Relaxed crystal structures

Cs12Rb3Au4 (Im-3m), relaxed in r2SCAN:
{"group": "Im-3m", "cell": {"a": 14.657}, "sites": [["Cs", "24h", 0, 0.247, 0.247], ["Rb", "6b", 0, 0.5, 0.5], ["Au", "8c", 0.25, 0.25, 0.25]]}

Cs12K3Au4 (Im-3m), relaxed in r2SCAN:
{"group": "Im-3m", "cell": {"a": 14.559}, "sites": [["Cs", "24h", 0, 0.2487, 0.2487], ["K", "6b", 0, 0.5, 0.5], ["Au", "8c", 0.25, 0.25, 0.25]]}

Ba3Ta4O12 (Im-3m), relaxed in PBEsol:
{"group": "Im-3m", "cell": {"a": 8.059}, "sites": [["Ba", "6b", 0, 0.5, 0.5], ["Ta", "8c", 0.25, 0.25, 0.25], ["O", "24h", 0, 0.2538, 0.2538]]}
